Relaxed structures from a DFT study of an adlayer of PF3 on Al/Ru-terminated RuAl(110)

They can include metastable forms and reference structures, such as a clean host or a free molecule. Learned potentials proposed many of the starting structures, and made any amorphous part.

A slab (Al32F21P7Ru32), relaxed in rev-vdW-DF2 with the first 32 atoms held:
92
Lattice="10.3674 0 0 -3.4558 9.7744 0 0 0 22.5" pbc="T T F"
Ru 0.864 1.222 6
Al 3.456 1.222 6
Ru 6.048 1.222 6
Al 8.639 1.222 6
Al 0 3.665 6
Ru 2.592 3.665 6
Al 5.184 3.665 6
Ru 7.776 3.665 6
Ru -0.864 6.109 6
Al 1.728 6.109 6
Ru 4.32 6.109 6
Al 6.912 6.109 6
Al -1.728 8.553 6
Ru 0.864 8.553 6
Al 3.456 8.553 6
Ru 6.048 8.553 6
Al 0 0 8.116
Ru 2.592 0 8.116
Al 5.184 0 8.116
Ru 7.776 0 8.116
Ru -0.864 2.444 8.116
Al 1.728 2.444 8.116
Ru 4.32 2.444 8.116
Al 6.912 2.444 8.116
Al -1.728 4.887 8.116
Ru 0.864 4.887 8.116
Al 3.456 4.887 8.116
Ru 6.048 4.887 8.116
Ru -2.592 7.331 8.116
Al 0 7.331 8.116
Ru 2.592 7.331 8.116
Al 5.184 7.331 8.116
Ru 0.879 1.203 10.234
Ru 6.025 1.214 10.222
Al 8.645 1.256 10.234
Al -0.02 3.634 10.225
Al 5.149 3.633 10.207
Ru 2.554 3.668 10.209
Ru 7.757 3.684 10.202
Ru -0.835 6.116 10.214
Al 1.762 6.132 10.221
Ru 4.359 6.088 10.207
Al 6.945 6.149 10.202
Ru 0.86 8.543 10.242
Al 3.448 8.547 10.237
Ru 6.031 8.59 10.219
Al 3.448 1.219 10.262
Al -1.744 8.529 10.266
Ru 6.032 4.917 12.199
Al 6.895 2.482 12.267
Al -1.646 4.856 12.263
Ru 0.916 4.881 12.343
Al 3.452 4.893 12.3
Al 5.169 7.388 12.278
Al 5.135 0.001 12.353
Ru 7.772 0.066 12.38
Al 1.726 2.403 12.381
Ru 4.292 2.514 12.446
Al -0.032 7.332 12.378
Ru 2.653 7.327 12.439
Al -3.435 9.752 12.371
Ru -0.835 2.434 12.457
Ru 7.688 7.208 12.481
Ru -0.891 9.727 12.471
P 7.085 0.629 14.383
P 0.574 5.361 14.43
F 6.765 2.22 14.541
P 4.274 2.951 14.65
F 7.375 4.818 14.562
P 7.43 6.437 14.559
F 0.149 6.916 14.629
P 3.211 7.252 14.569
F 5.587 0.128 14.68
P -0.605 2.246 14.653
P -1.027 9.617 14.679
F 4.457 8.121 15.049
F 9.915 0.766 15.209
F 5.238 4.052 15.222
F -0.686 4.811 15.185
F 3.75 5.92 15.193
F 2.962 3.533 15.267
F 0.648 2.829 15.405
F 6.125 6.603 15.405
F -2.232 8.873 15.377
F 2.237 1.154 15.515
F 0.077 9.043 15.636
F 1.451 5.318 15.726
F 4.559 1.947 15.838
F 8.751 2.699 15.779
F -2.034 6.571 15.845
F 2.324 7.673 15.803
F 7.502 0.511 15.894

A slab (Al32F24P8Ru32), relaxed in rev-vdW-DF2 with the first 32 atoms held:
96
Lattice="10.3674 0 0 -3.4558 9.7744 0 0 0 22.5" pbc="T T F"
Ru 0.864 1.222 6
Al 3.456 1.222 6
Ru 6.048 1.222 6
Al 8.639 1.222 6
Al 0 3.665 6
Ru 2.592 3.665 6
Al 5.184 3.665 6
Ru 7.776 3.665 6
Ru -0.864 6.109 6
Al 1.728 6.109 6
Ru 4.32 6.109 6
Al 6.912 6.109 6
Al -1.728 8.553 6
Ru 0.864 8.553 6
Al 3.456 8.553 6
Ru 6.048 8.553 6
Al 0 0 8.116
Ru 2.592 0 8.116
Al 5.184 0 8.116
Ru 7.776 0 8.116
Ru -0.864 2.444 8.116
Al 1.728 2.444 8.116
Ru 4.32 2.444 8.116
Al 6.912 2.444 8.116
Al -1.728 4.887 8.116
Ru 0.864 4.887 8.116
Al 3.456 4.887 8.116
Ru 6.048 4.887 8.116
Ru -2.592 7.331 8.116
Al 0 7.331 8.116
Ru 2.592 7.331 8.116
Al 5.184 7.331 8.116
Ru 0.88 1.196 10.214
Al 3.467 1.244 10.19
Ru 6.05 1.235 10.2
Al 8.649 1.241 10.234
Al -0.002 3.661 10.236
Ru 2.584 3.693 10.188
Al 5.188 3.657 10.245
Ru 7.788 3.675 10.233
Ru -0.869 6.099 10.229
Al 1.728 6.112 10.223
Ru 4.354 6.092 10.231
Al -1.764 8.507 10.238
Ru 0.836 8.549 10.223
Al 3.443 8.543 10.221
Ru 6.017 8.568 10.224
Al 6.933 6.132 10.282
Ru 2.603 0.011 12.211
Al 1.689 2.52 12.24
Al 6.901 2.448 12.327
Al 3.482 4.832 12.325
Al -0.021 7.325 12.342
Al 5.242 7.314 12.34
Al 1.74 9.758 12.26
Al 6.886 9.761 12.338
Ru 7.739 0.013 12.386
Ru -0.855 2.442 12.427
Ru 4.258 2.362 12.398
Al -1.72 4.915 12.387
Ru 0.87 4.92 12.426
Ru 2.616 7.295 12.372
Ru 6.066 4.847 12.451
Ru -2.557 7.395 12.575
P 7.048 0.289 14.447
P 3.303 6.921 14.406
F 2.352 1.006 14.468
P 3.624 2.02 14.487
P -0.502 2.048 14.564
P 0.602 5.287 14.586
P 6.187 4.619 14.663
F 4.775 7.486 14.686
F -0.116 0.527 14.844
F 3.661 5.419 14.813
P -2.383 7.671 14.811
F 2.171 9.41 14.816
F 6.648 1.728 14.956
F 0.361 6.825 14.974
F 7.528 4.076 15.244
F 2.95 3.134 15.343
F -0.648 4.686 15.309
F 0.701 2.632 15.384
F -1.277 8.653 15.369
F 5.287 3.638 15.518
F 4.261 1.308 15.739
F 6.019 5.771 15.722
F 6.819 8.187 15.727
F 8.885 2.159 15.786
F 1.533 5.03 15.828
F -2.004 6.505 15.793
F 2.764 7.289 15.837
F 4.298 9.631 15.785
F 1.755 0.913 17.642
P -0.807 9.585 18.375
F -1.916 8.445 18.461
F 2.491 0.371 19.856

A slab (Al32F24P8Ru32), relaxed in rev-vdW-DF2 with the first 32 atoms held:
96
Lattice="10.3674 0 0 -3.4558 9.7744 0 0 0 22.5" pbc="T T F"
Ru 0.864 1.222 6
Al 3.456 1.222 6
Ru 6.048 1.222 6
Al 8.639 1.222 6
Al 0 3.665 6
Ru 2.592 3.665 6
Al 5.184 3.665 6
Ru 7.776 3.665 6
Ru -0.864 6.109 6
Al 1.728 6.109 6
Ru 4.32 6.109 6
Al 6.912 6.109 6
Al -1.728 8.553 6
Ru 0.864 8.553 6
Al 3.456 8.553 6
Ru 6.048 8.553 6
Al 0 0 8.116
Ru 2.592 0 8.116
Al 5.184 0 8.116
Ru 7.776 0 8.116
Ru -0.864 2.444 8.116
Al 1.728 2.444 8.116
Ru 4.32 2.444 8.116
Al 6.912 2.444 8.116
Al -1.728 4.887 8.116
Ru 0.864 4.887 8.116
Al 3.456 4.887 8.116
Ru 6.048 4.887 8.116
Ru -2.592 7.331 8.116
Al 0 7.331 8.116
Ru 2.592 7.331 8.116
Al 5.184 7.331 8.116
Ru 0.829 1.246 10.238
Ru 5.991 1.225 10.203
Al 8.602 1.183 10.208
Ru 7.812 3.639 10.229
Al 0.023 3.712 10.204
Ru 2.598 3.66 10.2
Al 5.216 3.673 10.249
Al 1.728 6.108 10.211
Ru 4.351 6.087 10.235
Al 6.915 6.076 10.248
Ru -0.887 6.162 10.201
Ru 6.054 8.549 10.201
Ru 0.865 8.553 10.238
Al 3.457 8.554 10.213
Al 3.418 1.212 10.255
Al -1.732 8.592 10.254
Ru -0.847 2.433 12.222
Al 6.906 2.328 12.276
Al -1.62 4.932 12.274
Al 3.452 4.901 12.26
Al 5.167 7.332 12.263
Ru 2.563 7.35 12.262
Al 5.124 0.04 12.363
Al 1.748 2.487 12.357
Ru 4.318 2.515 12.426
Ru 0.905 4.941 12.414
Ru 7.707 7.311 12.424
Al -0.06 7.375 12.354
Ru 4.282 9.717 12.425
Al 6.875 9.743 12.358
Ru 2.558 0.023 12.491
Ru 6.244 4.752 12.566
P 4.009 3.159 14.511
P 7.097 4.15 14.52
P 6.999 7.377 14.511
P 0.894 5.44 14.564
P 3.852 9.591 14.592
P 2.396 0.134 14.681
F 4.111 4.729 14.826
F 5.56 6.741 14.82
F 7.281 2.605 14.854
F 8.621 4.466 14.863
F 5.915 0.381 15.1
F -0.125 6.549 15.063
F 2.602 3.03 15.224
F 2.146 6.147 15.221
F 6.641 8.737 15.237
F 1.201 0.98 15.304
F 3.666 8.197 15.308
F 3.538 0.707 15.6
F -1.224 8.648 15.607
F 8.194 0.481 15.707
F 0.613 4.42 15.727
F 7.707 6.715 15.747
F 4.865 2.718 15.752
F 6.536 4.543 15.933
F 9.33 2.608 17.382
F 3.315 4.742 17.802
F -0.173 0.499 18.126
P 3.992 6.155 18.112
F 2.654 7.019 18.148
P 0.21 2.046 18.204
F -0.363 2.328 19.662
F 4.16 5.961 19.682

A slab (Al32F24P8Ru32), relaxed in rev-vdW-DF2 with the first 32 atoms held:
96
Lattice="10.3674 0 0 -3.4558 9.7744 0 0 0 22.5" pbc="T T F"
Ru 0.864 1.222 6
Al 3.456 1.222 6
Ru 6.048 1.222 6
Al 8.639 1.222 6
Al 0 3.665 6
Ru 2.592 3.665 6
Al 5.184 3.665 6
Ru 7.776 3.665 6
Ru -0.864 6.109 6
Al 1.728 6.109 6
Ru 4.32 6.109 6
Al 6.912 6.109 6
Al -1.728 8.553 6
Ru 0.864 8.553 6
Al 3.456 8.553 6
Ru 6.048 8.553 6
Al 0 0 8.116
Ru 2.592 0 8.116
Al 5.184 0 8.116
Ru 7.776 0 8.116
Ru -0.864 2.444 8.116
Al 1.728 2.444 8.116
Ru 4.32 2.444 8.116
Al 6.912 2.444 8.116
Al -1.728 4.887 8.116
Ru 0.864 4.887 8.116
Al 3.456 4.887 8.116
Ru 6.048 4.887 8.116
Ru -2.592 7.331 8.116
Al 0 7.331 8.116
Ru 2.592 7.331 8.116
Al 5.184 7.331 8.116
Ru 0.88 1.196 10.214
Al 3.467 1.244 10.19
Ru 6.05 1.235 10.2
Al 8.649 1.241 10.235
Al -0.002 3.661 10.236
Ru 2.584 3.693 10.188
Al 5.188 3.657 10.245
Ru 7.788 3.675 10.233
Ru -0.869 6.099 10.229
Al 1.728 6.112 10.223
Ru 4.354 6.092 10.231
Al -1.764 8.507 10.238
Ru 0.836 8.549 10.223
Al 3.443 8.543 10.221
Ru 6.017 8.568 10.224
Al 6.933 6.132 10.282
Ru 2.603 0.011 12.211
Al 1.689 2.52 12.24
Al 6.901 2.448 12.327
Al 3.482 4.832 12.325
Al -0.021 7.325 12.342
Al 5.242 7.314 12.34
Al 1.74 9.758 12.26
Al 6.886 9.761 12.338
Ru 7.739 0.013 12.386
Ru -0.855 2.442 12.427
Ru 4.258 2.362 12.398
Al -1.72 4.915 12.387
Ru 0.87 4.92 12.426
Ru 2.616 7.295 12.372
Ru 6.065 4.847 12.451
Ru -2.557 7.395 12.575
P 7.048 0.289 14.447
P 3.302 6.921 14.406
F 2.352 1.006 14.468
P 3.624 2.02 14.487
P -0.502 2.048 14.564
P 0.602 5.287 14.586
P 6.187 4.619 14.663
F 4.775 7.486 14.687
F -0.116 0.527 14.844
F 3.661 5.419 14.813
P -2.383 7.671 14.811
F 2.17 9.41 14.816
F 6.648 1.728 14.956
F 0.361 6.825 14.974
F 7.528 4.076 15.244
F 2.95 3.134 15.343
F -0.648 4.686 15.309
F 0.701 2.632 15.385
F -1.277 8.653 15.369
F 5.287 3.638 15.518
F 4.261 1.309 15.739
F 6.019 5.771 15.722
F 6.819 8.187 15.727
F 8.884 2.159 15.786
F 1.533 5.03 15.828
F -2.004 6.505 15.793
F 2.763 7.289 15.837
F 4.298 9.631 15.785
F 1.762 0.905 17.647
P -0.796 9.576 18.371
F -1.903 8.435 18.462
F 2.511 0.358 19.855
